Relaxed structures from a DFT study of the aqueous cleavage of the Si-O bond of Si(OSiH3)3-OH (a cluster model of SiO2) by NH3; 3 further explicit waters

They can include metastable forms and fragments. Learned potentials proposed many of the starting structures.

The reactants' complex (19 H, 1 N, 7 O and 4 Si atoms, singlet), relaxed in B3LYP-D4 in a continuum of water:
31
pbc="F F F"
Si 0.577 -3.412 0.454
O -0.512 -2.502 -0.379
Si -0.724 -0.931 -0.821
O -0.711 -0.906 -2.462
Si 0.2 -0.393 -3.731
O -2.255 -0.535 -0.378
Si -3.056 0.524 0.593
O 0.37 0.026 -0.18
N 0.723 0.378 2.45
O -0.019 3.124 2.325
O 0.142 2.667 -0.36
O 2.938 -0.265 -0.886
H 0.71 -2.915 1.846
H 1.906 -3.361 -0.204
H 0.083 -4.808 0.47
H -0.654 -0.416 -4.941
H 0.693 0.986 -3.496
H 1.36 -1.298 -3.931
H -3.116 1.862 -0.046
H -2.373 0.643 1.905
H -4.431 0.011 0.792
H 0.503 1.387 2.592
H 0.086 -0.197 3.009
H 0.596 0.161 1.409
H 1.687 0.185 2.74
H 0.643 3.788 2.568
H 0.023 3.063 1.335
H -0.68 2.856 -0.837
H 0.211 1.667 -0.344
H 3.097 -1.22 -0.865
H 1.981 -0.167 -0.625

The products' complex (19 H, 1 N, 7 O and 4 Si atoms, singlet), relaxed in B3LYP-D4 in a continuum of water:
31
pbc="F F F"
Si -1.614 -1.507 1.814
O -0.535 -0.397 1.212
Si 0.433 -0.549 -0.161
O -0.473 -1.902 -0.75
Si -1.413 -2.223 -2.042
O 1.838 -1.439 -0.013
Si 2.161 -3.017 -0.367
O -1.36 2.16 1.988
N 1.517 0.945 0.626
O -0.297 4.144 0.425
O 0.124 0.372 -1.497
O 0.921 2.962 -1.712
H -0.974 -2.826 2.021
H -2.041 -0.968 3.128
H -2.812 -1.649 0.955
H -2.56 -1.283 -2.15
H -0.648 -2.17 -3.316
H -1.954 -3.598 -1.883
H 3.602 -3.22 -0.076
H 1.924 -3.328 -1.797
H 1.375 -3.947 0.479
H -1.099 2.269 2.915
H 0.556 3.34 -2.526
H 0.996 1.814 0.774
H 2.326 1.179 0.044
H -0.704 3.438 0.987
H -1.031 4.729 0.181
H 0.444 1.305 -1.563
H 1.886 0.666 1.539
H -1.042 1.264 1.739
H 0.456 3.437 -0.975

An intermediate (19 H, 1 N, 7 O and 4 Si atoms, singlet), relaxed in B3LYP-D4 in a continuum of water:
31
pbc="F F F"
Si 0.708 3.478 1.099
O 0.223 2.319 0.03
Si 0.173 0.657 0.178
O -1.3 -0.052 0.594
Si -2.004 -0.123 2.096
O 0.718 0.696 1.82
Si 1.886 -0.03 2.693
O 1.423 -0.297 -0.327
N -0.564 0.7 -1.689
O -0.694 -2.511 -3.248
O 1.709 -1.286 -2.84
O -1.897 -2.44 -0.785
H 2.12 3.297 1.516
H -0.161 3.527 2.299
H 0.594 4.773 0.383
H -3.377 -0.635 1.87
H -1.297 -1.06 3
H -2.085 1.219 2.716
H 1.73 0.393 4.109
H 1.787 -1.513 2.639
H 3.247 0.36 2.24
H -1.692 -1.594 -0.329
H 0.088 1.131 -2.351
H -0.803 -0.22 -2.067
H -1.419 1.262 -1.713
H 1.813 -0.612 -3.529
H -0.62 -3.438 -3.521
H 0.853 -1.741 -3.048
H 1.497 -0.603 -1.264
H -1.523 -3.125 -0.209
H -1.133 -2.534 -2.361

An intermediate (19 H, 1 N, 7 O and 4 Si atoms, singlet), relaxed in B3LYP-D4 in a continuum of water:
31
pbc="F F F"
Si -1.893 -0.133 -2.271
O -0.666 0.675 -1.566
Si 0.397 0.288 -0.258
O -0.617 0.808 1.028
Si -2.165 1.07 1.42
O 1.744 -0.172 -1.261
Si 2.047 -0.11 -2.859
O -0.12 -1.365 -0.049
N 1.06 2.141 -0.353
O 1.747 0.098 1.189
O -0.873 -2.46 2.246
O 0.799 -0.75 3.495
H -2.994 -0.428 -1.316
H -1.466 -1.421 -2.878
H -2.442 0.724 -3.354
H -2.848 1.969 0.45
H -2.952 -0.19 1.499
H -2.212 1.72 2.757
H 1.942 1.28 -3.386
H 1.13 -0.969 -3.653
H 3.436 -0.584 -3.088
H -0.637 -2.057 1.36
H 0.377 -1.983 -0.602
H 0.332 2.804 -0.074
H 1.357 2.405 -1.296
H 1.858 2.297 0.267
H 1.444 -1.247 4.021
H 0.148 -1.425 3.165
H 2.477 -0.482 0.921
H -1.817 -2.276 2.367
H 1.406 -0.227 2.08

An intermediate (19 H, 1 N, 7 O and 4 Si atoms, singlet), relaxed in B3LYP-D4 in a continuum of water:
31
pbc="F F F"
Si -2.281 -1.246 -0.938
O -1.279 -0.59 0.151
Si 0.068 0.462 0.313
O 1.404 1.41 0.904
Si 2.058 2.834 0.464
O -0.218 1.433 -1.09
Si 0.177 1.258 -2.661
O 0.27 -0.438 2.072
N -1.133 1.676 1.298
O 1.122 -0.701 -0.449
O -0.223 -3.027 2.136
O 0.871 -3.337 -0.31
H -1.58 -2.156 -1.884
H -3.309 -2.042 -0.216
H -2.985 -0.212 -1.745
H 2.644 2.805 -0.902
H 1.054 3.935 0.507
H 3.145 3.163 1.423
H -0.427 0.037 -3.26
H 1.644 1.191 -2.886
H -0.347 2.438 -3.398
H 1.161 -0.319 2.436
H 0.055 -1.423 2.1
H -0.851 2.657 1.228
H -2.088 1.615 0.936
H -1.177 1.447 2.294
H 0.961 -2.345 -0.414
H -1.176 -3.205 2.128
H 2.049 -0.428 -0.431
H 0.291 -3.618 -1.033
H 0.098 -3.273 1.228
